Relaxed structures from a DFT study of an N vacancy near the interface of SiO2 on the polar faces of GaN

They can include metastable forms and reference structures, such as a clean host or a free molecule. Learned potentials proposed many of the starting structures, and made any amorphous part.

A reaction's end (Ga79H8N74O73Si33, charge +1), relaxed in r2SCAN:
267
Lattice="11.4786 0 0 -0.4415 11.4701 0 0.483 -0.349 25.1699" pbc="T T T"
N 2.305 8.857 0.437
N 8.459 7.21 0.519
N 4.595 11.123 0.603
N 9.382 4.191 0.705
N 3.225 5.743 0.72
N 0.119 6.489 0.718
N 5.412 8.021 0.689
N 1.889 0.469 0.849
N 1.012 3.478 0.849
N 6.25 4.89 0.75
N 10.71 9.571 0.829
N 7.722 10.364 0.849
N 10.315 1.197 0.909
N 7.198 1.935 0.902
N 4.112 2.732 0.969
Ga 4.074 9.357 1.212
Ga 3.72 0.892 1.342
Ga 8.015 5.44 1.267
Ga 1.882 7.072 1.259
Ga 10.255 7.743 1.25
Ga 7.199 8.558 1.323
Ga 1.031 10.097 1.312
Ga 6.758 0.122 1.381
Ga 8.978 2.439 1.435
Ga 2.765 4.006 1.433
Ga 11.124 4.747 1.358
Ga 5 6.213 1.37
Ga 0.566 1.712 1.496
Ga 5.881 3.196 1.526
Ga 9.456 10.898 1.492
N 1.901 7.053 3.249
N 10.254 7.782 3.248
N 4.096 9.324 3.222
N 6.754 0.128 3.349
N 3.682 0.898 3.331
N 11.148 4.729 3.322
N 8.061 5.502 3.264
N 4.99 6.263 3.318
N 7.192 8.543 3.283
N 1.026 10.077 3.28
N 0.586 1.685 3.421
N 8.953 2.445 3.394
N 5.87 3.199 3.445
N 2.768 3.985 3.371
N 9.42 10.853 3.421
Ga 3.219 5.777 3.942
Ga 0.125 6.528 3.893
Ga 8.509 7.267 3.928
Ga 5.416 8.057 3.918
Ga 2.353 8.822 3.922
Ga 10.747 9.549 3.936
Ga 1.916 0.384 3.955
Ga 10.291 1.178 4.018
Ga 7.192 1.906 4.007
Ga 4.084 2.686 3.996
Ga 1.002 3.481 3.992
Ga 9.378 4.246 3.959
Ga 6.318 5.004 3.978
Ga 7.637 10.322 3.964
Ga 4.546 11.086 3.954
N 1.901 0.386 5.916
N 1.002 3.466 5.93
N 9.375 4.248 5.922
N 6.311 5.005 5.939
N 3.235 5.765 5.896
N 0.135 6.521 5.876
N 8.512 7.279 5.906
N 5.435 8.052 5.905
N 2.359 8.829 5.893
N 10.755 9.563 5.897
N 7.639 10.323 5.931
N 4.551 11.091 5.928
N 10.291 1.168 5.972
N 7.178 1.916 5.951
N 4.081 2.696 5.955
Ga 3.656 0.895 6.548
Ga 8.943 2.453 6.532
Ga 5.86 3.215 6.548
Ga 11.154 4.733 6.525
Ga 1.914 7.04 6.497
Ga 10.285 7.794 6.507
Ga 9.42 10.823 6.532
Ga 6.759 0.128 6.564
Ga 0.602 1.675 6.556
Ga 2.755 3.998 6.551
Ga 8.06 5.511 6.58
Ga 4.986 6.274 6.567
Ga 7.197 8.548 6.56
Ga 4.119 9.312 6.567
Ga 1.027 10.085 6.56
N 1.938 7.042 8.432
N 6.772 0.129 8.532
N 3.652 0.899 8.506
N 0.614 1.669 8.521
N 8.924 2.453 8.47
N 5.848 3.226 8.506
N 2.723 4.012 8.499
N 11.143 4.713 8.479
N 4.995 6.272 8.544
N 10.289 7.803 8.474
N 1.034 10.092 8.541
N 9.438 10.812 8.488
N 8.043 5.512 8.584
N 7.221 8.547 8.561
N 4.143 9.307 8.556
Ga 10.278 1.171 9.001
Ga 0.174 6.516 8.993
Ga 7.165 1.943 9.123
Ga 4.049 2.724 9.058
Ga 9.384 4.211 9.123
Ga 8.558 7.285 9.147
Ga 2.344 8.791 9.134
Ga 4.55 11.128 9.122
Ga 1.915 0.395 9.216
Ga 0.983 3.459 9.181
Ga 6.26 4.979 9.226
Ga 3.217 5.772 9.179
Ga 5.472 8.021 9.203
Ga 10.764 9.56 9.183
Ga 7.687 10.343 9.166
N 10.243 1.177 10.883
N 3.971 2.751 10.946
N 0.191 6.537 10.862
N 7.121 1.954 11.081
N 9.36 4.186 11.081
N 3.216 5.774 11.107
N 2.38 8.789 11.089
N 7.751 10.367 11.128
N 4.534 11.147 11.112
N 0.892 3.439 11.215
N 5.509 8.04 11.244
N 10.795 9.498 11.197
N 1.924 0.402 11.282
N 6.189 4.944 11.254
Ga 4.124 9.341 11.488
Ga 11.11 4.858 11.617
Ga 10.248 7.612 11.59
Ga 6.786 0.169 11.711
Ga 3.731 1.037 11.743
Ga 0.441 1.578 11.7
Ga 8.929 2.364 11.657
Ga 5.689 3.086 11.732
Ga 9.561 10.904 11.679
Ga 2.712 4.002 11.798
Ga 7.964 5.236 11.826
Ga 1.868 7.005 11.795
Ga 1.097 10.026 11.907
Ga 4.891 6.264 11.985
Ga 7.201 8.708 11.954
O 10.587 6.056 13.038
O 10.947 0.319 13.185
O 4.877 2.036 13.212
H 2.743 3.947 13.321
H 1.651 6.923 13.301
O 8.907 1.964 13.422
O 6.189 11.256 13.438
O 8.133 5.462 13.571
O 7.396 8.914 13.737
O 1.478 9.779 13.653
O 4.815 6.373 13.8
H 10.655 9.03 13.937
H 9.951 8.791 14.016
Si 9.814 0.922 14.257
Si 9.595 5.606 14.253
Si 7.063 10.358 14.444
Si 4.942 2.435 14.819
O 8.487 11.12 14.761
O 6.048 3.646 14.867
O 10.074 4.213 14.887
O 3.181 8.092 14.884
Si 2.389 9.502 14.944
O 3.54 10.659 14.965
Si 3.939 6.682 15.13
O 3.487 2.925 15.324
O 2.819 5.502 15.323
O 9.656 6.789 15.341
O 10.58 1.687 15.452
O 0.946 3.558 15.637
O 5.422 1.211 15.746
O 6.088 10.251 15.739
Si 10.866 3.224 15.904
Si 2.469 4.04 15.925
Si 4.719 11.094 15.998
O 7.385 5.82 16.05
Si 6.76 4.304 16.179
O 1.526 9.554 16.294
O 4.795 6.798 16.538
Si 8.524 6.927 16.481
O 7.871 3.265 16.709
O 8.194 8.51 16.655
O 10.499 9.869 16.859
O 5.593 4.442 17.297
O 10.323 3.386 17.436
O 2.58 4.107 17.511
Si 0.493 9.586 17.514
Si 9.023 9.641 17.498
O 4.208 10.813 17.499
O 8.107 10.961 17.677
Si 5.254 5.936 17.862
O 9.11 6.47 17.911
Si 8.806 3.196 18.044
O 0.519 8.158 18.299
O 0.915 10.788 18.534
O 6.587 6.418 18.698
O 8.595 1.806 18.817
Si 2.722 4.859 18.919
O 4.032 5.822 18.903
Si 4.874 -0.179 19.035
Si 8.011 0.309 18.99
O 9.372 9.183 19.017
O 6.42 0.275 19.132
O 8.332 4.348 19.091
Si 8.117 5.958 19.092
O 1.435 5.793 19.211
O 3.99 1.155 19.296
Si 0.98 7.297 19.599
O 2.9 3.652 19.955
O 4.033 10.037 20.007
Si 1.195 -0.145 20.066
O 2.26 8.042 20.243
O 1.636 1.398 20.286
Si 3.117 2.096 20.299
O 8.146 11.073 20.337
Si 9.427 10.095 20.367
O 8.581 6.602 20.488
O 10.696 11.085 20.487
O 11.218 7.139 20.65
Si 2.872 9.37 20.941
O 1.689 10.466 21.059
Si 9.761 7.359 21.309
O 9.46 8.944 21.486
O 3.947 2.196 21.68
O 5.354 0.042 22.323
O 3.252 8.928 22.465
Si 4.834 1.478 22.805
O 9.672 6.752 22.835
O 5.736 8.96 23.405
O 4.927 4.471 23.506
O 11.071 4.582 23.544
O 1.127 7.645 23.507
O 6.051 2.236 23.575
O 9.776 2.224 23.625
O 8.37 4.418 23.638
O 2.331 5.039 23.564
O 1.125 1.189 23.73
O 6.978 6.559 23.657
O 7.793 -0.247 23.806
O 4.279 6.911 23.802
O 8.321 8.632 23.843
Si 2.296 8.699 23.774
O 9.918 10.648 23.829
Ga 5.606 10.701 23.768
Ga 0.766 5.897 23.921
Si 8.532 7.045 23.946
O 1.645 10.197 23.875
O 3.708 1.026 23.955
Si 9.796 3.765 24.047
Ga 6.61 4.004 23.963
Ga 10.86 0.891 24.099
Si 3.782 5.382 24.089
Si 5.74 7.559 24.084
Si 8.45 10.168 24.245
Si 2.316 0.277 24.255
H 7.651 1.555 25.045
H 1.505 3.076 24.995
H 11.137 9.343 24.981
H 4.68 2.409 25.123

A reaction's end (Ga79H8N74O73Si33, charge +1), relaxed in r2SCAN:
267
Lattice="11.4786 0 0 -0.4415 11.4701 0 0.483 -0.349 25.1699" pbc="T T T"
N 2.293 8.855 0.432
N 8.451 7.208 0.507
N 4.585 11.118 0.586
N 9.372 4.189 0.697
N 6.241 4.89 0.743
N 3.213 5.743 0.708
N 0.11 6.488 0.708
N 5.403 8.02 0.678
N 1.878 0.467 0.847
N 1.005 3.477 0.838
N 10.702 9.566 0.823
N 7.714 10.358 0.835
N 10.31 1.196 0.896
N 7.187 1.932 0.882
N 4.098 2.733 0.958
Ga 1.873 7.07 1.25
Ga 10.245 7.739 1.24
Ga 4.064 9.356 1.2
Ga 3.712 0.89 1.325
Ga 11.117 4.745 1.34
Ga 8.005 5.439 1.255
Ga 7.19 8.553 1.31
Ga 1.022 10.096 1.308
Ga 6.747 0.119 1.358
Ga 8.967 2.434 1.415
Ga 2.755 4.008 1.429
Ga 4.986 6.212 1.355
Ga 0.558 1.714 1.487
Ga 5.87 3.19 1.507
Ga 9.448 10.897 1.472
N 1.893 7.054 3.24
N 10.244 7.781 3.245
N 4.082 9.324 3.211
N 6.741 0.129 3.327
N 3.675 0.897 3.317
N 11.144 4.73 3.304
N 8.05 5.501 3.26
N 4.972 6.264 3.303
N 7.181 8.541 3.277
N 1.02 10.075 3.275
N 0.579 1.689 3.412
N 8.941 2.44 3.374
N 5.858 3.193 3.426
N 2.76 3.989 3.368
N 9.412 10.854 3.402
Ga 1.91 0.386 3.942
Ga 9.378 4.238 3.931
Ga 6.294 4.999 3.95
Ga 3.205 5.782 3.945
Ga 0.121 6.524 3.879
Ga 8.5 7.268 3.919
Ga 5.397 8.055 3.899
Ga 2.343 8.818 3.923
Ga 10.74 9.554 3.919
Ga 7.628 10.331 3.936
Ga 4.536 11.085 3.943
Ga 10.283 1.179 4
Ga 7.181 1.904 3.99
Ga 4.073 2.683 3.985
Ga 0.993 3.485 3.987
N 1.898 0.39 5.9
N 7.167 1.918 5.936
N 4.068 2.695 5.943
N 0.991 3.477 5.927
N 9.385 4.233 5.89
N 6.275 4.997 5.906
N 3.22 5.776 5.905
N 0.134 6.521 5.862
N 8.502 7.28 5.929
N 5.408 8.049 5.885
N 2.348 8.821 5.897
N 10.752 9.576 5.882
N 7.629 10.341 5.901
N 4.543 11.087 5.919
N 10.285 1.169 5.953
Ga 3.651 0.893 6.542
Ga 0.598 1.679 6.538
Ga 8.935 2.447 6.515
Ga 5.843 3.209 6.538
Ga 2.748 4.001 6.547
Ga 11.148 4.746 6.535
Ga 8.036 5.455 6.495
Ga 1.895 7.04 6.53
Ga 10.314 7.806 6.468
Ga 7.151 8.584 6.498
Ga 9.409 10.831 6.514
Ga 6.746 0.135 6.56
Ga 4.974 6.275 6.571
Ga 4.105 9.313 6.574
Ga 1.029 10.093 6.551
N 8.914 2.456 8.45
N 6.766 0.13 8.529
N 3.654 0.895 8.499
N 0.615 1.676 8.494
N 5.838 3.219 8.497
N 2.722 4.023 8.489
N 11.132 4.747 8.494
N 8.017 5.462 8.484
N 1.889 7.046 8.478
N 10.288 7.829 8.466
N 7.186 8.582 8.513
N 1.042 10.102 8.525
N 9.425 10.827 8.466
N 4.99 6.275 8.559
N 4.142 9.302 8.562
Ga 8.512 7.27 8.692
Ga 10.28 1.187 8.976
Ga 7.16 1.943 9.123
Ga 4.035 2.723 9.054
Ga 9.376 4.21 9.116
Ga 0.128 6.537 9.106
Ga 4.546 11.125 9.138
Ga 1.915 0.408 9.21
Ga 0.979 3.468 9.167
Ga 6.242 4.96 9.224
Ga 3.197 5.781 9.198
Ga 5.474 8.023 9.239
Ga 2.343 8.801 9.158
Ga 10.769 9.609 9.165
Ga 7.687 10.36 9.179
H 7.686 6.483 10.529
N 10.265 1.215 10.852
N 3.949 2.748 10.936
H 8.159 6.974 10.941
N 0.026 6.624 11.004
N 7.119 1.964 11.08
N 0.898 3.457 11.149
N 9.347 4.173 11.057
N 3.179 5.806 11.123
N 2.403 8.804 11.106
N 10.855 9.636 11.15
N 7.769 10.418 11.141
N 4.542 11.142 11.132
N 1.938 0.433 11.269
N 6.153 4.895 11.296
N 5.593 8.045 11.276
Ga 4.172 9.317 11.515
Ga 8.946 2.348 11.638
Ga 10.132 7.892 11.643
Ga 6.788 0.177 11.726
Ga 0.46 1.616 11.68
Ga 5.649 3.055 11.737
Ga 11.099 4.833 11.673
Ga 9.583 10.974 11.665
Ga 3.729 1.04 11.752
Ga 2.689 4.014 11.789
Ga 1.814 7.039 11.843
Ga 7.91 4.997 11.942
Ga 1.137 10.074 11.906
Ga 4.881 6.28 12
Ga 7.372 8.744 12.062
O 10.971 0.369 13.169
O 4.838 2.067 13.223
H 2.696 3.947 13.309
O 9.003 2.069 13.428
O 11.092 5.364 13.394
H 1.669 7.006 13.352
O 6.668 -0.022 13.485
O 8.426 5.614 13.486
O 1.469 9.811 13.658
O 4.806 6.318 13.814
O 7.263 9.025 13.83
Si 9.861 0.979 14.265
Si 9.816 5.469 14.341
Si 7.043 10.495 14.491
Si 4.911 2.504 14.825
O 3.252 8.146 14.825
O 8.512 11.19 14.757
O 6.103 3.641 14.86
Si 2.407 9.527 14.928
O 3.536 10.708 14.951
Si 3.939 6.71 15.131
O 3.453 3.043 15.268
O 9.82 4.165 15.279
O 9.807 6.784 15.302
O 2.761 5.592 15.363
O 10.648 1.676 15.483
O 0.88 3.646 15.748
O 5.315 1.296 15.802
O 6.088 10.413 15.8
Si 2.426 4.113 15.939
O 7.483 5.781 15.997
Si 4.669 11.171 16.025
Si 10.834 3.187 16.065
Si 6.82 4.287 16.188
O 1.572 9.522 16.296
Si 8.64 6.885 16.426
O 4.811 6.834 16.528
O 8.277 8.464 16.636
O 7.831 3.199 16.817
O 10.546 9.863 16.863
O 5.616 4.479 17.257
O 2.652 4.108 17.514
Si 0.538 9.577 17.514
Si 9.071 9.606 17.495
O 4.124 10.836 17.503
O 10.325 3.204 17.616
O 8.159 10.931 17.699
Si 5.288 5.963 17.839
O 9.172 6.404 17.878
Si 8.772 3.13 18.148
O 0.557 8.158 18.317
O 0.963 10.785 18.527
O 6.636 6.437 18.652
O 8.51 1.76 18.94
Si 2.776 4.866 18.918
O 4.083 5.835 18.902
Si 4.851 -0.203 19.041
Si 8.004 0.232 19.018
O 9.415 9.138 19.015
O 6.415 0.152 19.115
O 8.329 4.338 19.146
Si 8.154 5.952 19.064
O 1.477 5.785 19.193
O 4.032 1.164 19.336
Si 1.003 7.274 19.603
O 2.936 3.66 19.961
O 3.998 10.02 20.012
Si 1.201 -0.143 20.052
O 1.655 1.396 20.279
Si 3.131 2.104 20.309
O 2.265 8.013 20.289
Si 9.457 10.061 20.357
O 8.133 10.979 20.358
O 10.689 11.104 20.437
O 8.601 6.624 20.457
O 11.242 7.077 20.648
Si 2.85 9.362 20.958
O 1.657 10.449 21.069
Si 9.789 7.337 21.297
O 9.547 8.928 21.49
O 3.924 2.207 21.713
O 5.359 0.049 22.303
O 3.245 8.951 22.489
Si 4.829 1.472 22.808
O 9.67 6.729 22.825
O 5.742 8.953 23.387
O 4.919 4.468 23.499
O 11.069 4.569 23.541
O 1.114 7.643 23.502
O 6.04 2.231 23.587
O 9.764 2.219 23.619
O 8.362 4.413 23.631
O 2.323 5.038 23.552
O 6.973 6.555 23.649
O 1.125 1.196 23.725
Ga 5.599 10.693 23.744
O 7.786 -0.252 23.797
O 4.274 6.909 23.792
O 8.327 8.627 23.82
Si 2.274 8.702 23.78
O 9.914 10.648 23.823
Ga 0.756 5.893 23.906
Si 8.53 7.04 23.929
O 1.604 10.191 23.884
O 3.711 0.99 23.958
Si 9.787 3.76 24.037
Ga 6.602 4.002 23.953
Ga 10.858 0.891 24.084
Si 3.773 5.381 24.076
Si 5.735 7.555 24.071
Si 8.445 10.163 24.228
Si 2.304 0.27 24.252
H 7.639 1.554 25.025
H 1.503 3.074 24.984
H 11.135 9.336 24.975
H 4.663 2.415 25.113

A reaction's end (Ga79H8N74O73Si33, charge +1), relaxed in r2SCAN:
267
Lattice="11.4786 0 0 -0.4415 11.4701 0 0.483 -0.349 25.1699" pbc="T T T"
N 2.306 8.885 0.433
N 8.466 7.239 0.513
N 4.606 11.153 0.591
N 9.39 4.219 0.701
N 6.258 4.923 0.741
N 3.231 5.774 0.714
N 0.124 6.516 0.716
N 5.42 8.055 0.68
N 1.022 3.51 0.846
N 10.719 9.602 0.825
N 7.733 10.392 0.837
N 1.897 0.499 0.852
N 10.326 1.224 0.903
N 7.208 1.964 0.889
N 4.122 2.767 0.962
Ga 10.262 7.774 1.244
Ga 4.082 9.39 1.2
Ga 3.733 0.924 1.329
Ga 8.024 5.469 1.26
Ga 1.888 7.101 1.252
Ga 7.208 8.588 1.315
Ga 1.038 10.128 1.314
Ga 6.769 0.151 1.367
Ga 8.988 2.467 1.426
Ga 2.774 4.039 1.431
Ga 11.132 4.777 1.354
Ga 5.008 6.245 1.36
Ga 0.574 1.746 1.491
Ga 5.894 3.227 1.514
Ga 9.465 10.927 1.485
N 1.914 7.091 3.24
N 10.266 7.82 3.241
N 4.109 9.361 3.212
N 6.772 0.164 3.337
N 3.7 0.935 3.321
N 11.164 4.767 3.318
N 8.077 5.537 3.258
N 5.003 6.302 3.308
N 7.207 8.579 3.276
N 1.039 10.113 3.282
N 0.6 1.727 3.416
N 8.97 2.479 3.384
N 5.891 3.234 3.432
N 2.784 4.026 3.37
N 9.434 10.889 3.414
Ga 1.932 0.426 3.942
Ga 3.233 5.824 3.936
Ga 0.139 6.569 3.885
Ga 8.524 7.304 3.924
Ga 5.431 8.095 3.907
Ga 2.369 8.856 3.917
Ga 10.758 9.584 3.935
Ga 4.564 11.122 3.941
Ga 10.307 1.214 4.009
Ga 7.212 1.942 3.998
Ga 4.106 2.724 3.979
Ga 1.016 3.522 3.99
Ga 9.395 4.279 3.951
Ga 6.331 5.042 3.965
Ga 7.653 10.358 3.957
N 1.924 0.436 5.903
N 7.207 1.958 5.945
N 4.113 2.743 5.936
N 1.023 3.517 5.934
N 9.403 4.281 5.913
N 6.324 5.048 5.922
N 3.254 5.826 5.893
N 0.153 6.574 5.865
N 8.531 7.317 5.902
N 5.455 8.097 5.893
N 2.381 8.866 5.888
N 10.77 9.605 5.898
N 7.661 10.364 5.924
N 4.576 11.133 5.918
N 10.315 1.208 5.964
Ga 3.685 0.945 6.52
Ga 0.619 1.719 6.544
Ga 8.974 2.489 6.534
Ga 5.892 3.26 6.538
Ga 2.792 4.049 6.519
Ga 11.174 4.798 6.521
Ga 1.919 7.084 6.512
Ga 10.302 7.834 6.516
Ga 1.05 10.13 6.531
Ga 9.437 10.871 6.533
Ga 6.787 0.171 6.556
Ga 8.08 5.538 6.558
Ga 5.011 6.324 6.561
Ga 7.214 8.59 6.553
Ga 4.14 9.355 6.558
N 6.81 0.177 8.525
N 3.691 0.964 8.478
N 0.642 1.725 8.523
N 8.969 2.482 8.478
N 5.896 3.273 8.5
N 2.786 4.078 8.459
N 11.171 4.803 8.476
N 8.072 5.521 8.534
N 5.03 6.333 8.546
N 1.929 7.091 8.46
N 10.291 7.853 8.487
N 4.167 9.36 8.549
N 1.067 10.147 8.501
N 9.454 10.87 8.493
N 7.238 8.587 8.55
Ga 10.308 1.21 9.036
Ga 4.096 2.787 9.037
Ga 7.207 1.986 9.124
Ga 1.039 3.556 9.092
Ga 9.425 4.247 9.118
Ga 0.162 6.595 9.084
Ga 8.553 7.293 9.1
Ga 2.364 8.849 9.12
Ga 4.583 11.187 9.093
Ga 1.966 0.438 9.153
Ga 6.301 5.033 9.215
Ga 3.249 5.836 9.164
Ga 5.499 8.084 9.218
Ga 10.792 9.62 9.15
Ga 7.708 10.371 9.176
H 8.497 7.053 10.82
N 4.045 2.84 10.926
N 10.333 1.226 10.959
N 0.156 6.627 10.986
N 7.177 2.015 11.098
N 1.003 3.56 11.071
N 9.428 4.203 11.062
N 3.263 5.854 11.091
N 2.381 8.869 11.072
N 10.871 9.641 11.099
N 7.765 10.422 11.13
N 4.563 11.233 11.065
N 2 0.489 11.265
N 6.258 5.027 11.267
N 5.491 8.134 11.282
Ga 0.592 1.752 11.429
Ga 4.106 9.442 11.466
Ga 6.8 0.254 11.721
Ga 3.797 1.129 11.718
Ga 8.994 2.412 11.715
Ga 5.756 3.171 11.717
Ga 11.174 4.866 11.664
Ga 9.567 10.925 11.714
Ga 2.775 4.085 11.762
Ga 8.062 5.315 11.779
Ga 1.929 7.07 11.811
Ga 10.575 7.913 11.88
Ga 1.124 10.14 11.884
Ga 4.929 6.333 11.998
Ga 6.924 9.044 12.193
H 9.641 7.861 13.074
O 4.942 1.999 13.173
H 2.771 3.964 13.278
H 1.743 6.992 13.315
O 6.082 10.734 13.253
O 10.63 -0.109 13.377
O 8.828 1.839 13.428
O 11.145 5.343 13.401
O 8.458 5.512 13.477
O 1.375 9.668 13.612
O 4.771 6.362 13.811
O 7.47 8.785 13.901
Si 9.655 0.77 14.336
Si 9.842 5.389 14.328
Si 6.944 10.188 14.575
Si 4.933 2.397 14.792
O 6.087 3.559 14.861
O 3.127 8.058 14.941
Si 2.277 9.441 14.924
O 3.379 10.65 14.931
O 8.125 11.206 14.979
Si 3.882 6.635 15.147
O 3.461 2.89 15.248
O 9.841 4.031 15.193
O 2.761 5.444 15.321
O 9.824 6.654 15.357
O 10.54 1.526 15.461
O 5.373 1.123 15.675
O 0.88 3.447 15.698
O 5.851 10.1 15.754
Si 2.413 3.966 15.905
Si 10.809 3.034 16.012
O 7.463 5.693 15.994
Si 4.545 11.043 15.992
Si 6.805 4.202 16.186
O 1.418 9.511 16.27
Si 8.621 6.787 16.43
O 4.766 6.724 16.541
O 8.222 8.365 16.62
O 7.824 3.115 16.796
O 10.421 9.853 16.891
O 5.599 4.374 17.257
O 2.616 4.004 17.485
Si 8.957 9.524 17.509
Si 0.425 9.571 17.517
O 4.022 10.824 17.491
O 10.312 3.103 17.571
O 7.978 10.798 17.714
Si 5.253 5.85 17.849
O 9.133 6.336 17.897
Si 8.766 3.034 18.126
O 0.477 8.16 18.329
O 0.871 10.787 18.512
O 6.598 6.32 18.672
O 8.492 1.658 18.907
Si 2.697 4.79 18.881
O 4.039 5.711 18.901
Si 4.748 -0.207 19.031
Si 7.901 0.162 19.024
O 9.309 9.058 19.022
O 6.309 0.161 19.124
O 8.33 4.241 19.132
O 1.417 5.756 19.087
Si 8.127 5.854 19.078
O 3.921 1.156 19.307
Si 0.958 7.23 19.57
O 2.768 3.608 19.96
O 3.894 10.02 20
Si 1.105 -0.205 20.06
Si 3.043 2.068 20.327
O 2.25 7.926 20.25
O 1.593 1.31 20.364
Si 9.363 10.001 20.352
O 8.024 10.9 20.363
O 10.579 11.065 20.405
O 8.581 6.525 20.473
O 11.217 7.022 20.638
Si 2.774 9.297 20.932
O 1.515 10.308 21.04
Si 9.763 7.279 21.291
O 9.5 8.869 21.479
O 3.911 2.208 21.684
O 5.346 0.067 22.309
O 3.214 8.919 22.456
Si 4.826 1.501 22.796
O 9.665 6.721 22.836
O 5.735 8.986 23.389
O 4.924 4.491 23.504
O 11.084 4.588 23.543
O 1.093 7.68 23.527
O 9.776 2.241 23.626
O 6.048 2.26 23.557
O 8.371 4.428 23.635
O 2.333 5.078 23.558
O 1.135 1.222 23.734
O 6.982 6.584 23.653
Ga 5.614 10.729 23.747
O 7.802 -0.226 23.793
O 4.288 6.936 23.798
Si 2.275 8.723 23.779
O 8.337 8.654 23.825
O 9.929 10.672 23.815
Ga 0.76 5.921 23.918
Si 8.537 7.067 23.94
O 1.649 10.23 23.873
O 3.718 1.048 23.963
Si 9.8 3.784 24.043
Ga 6.61 4.026 23.952
Ga 10.869 0.914 24.092
Si 3.785 5.411 24.083
Si 5.746 7.588 24.075
Si 8.461 10.191 24.231
Si 2.322 0.306 24.26
H 7.666 1.585 25.031
H 1.515 3.11 24.992
H 11.148 9.372 24.977
H 4.685 2.446 25.116
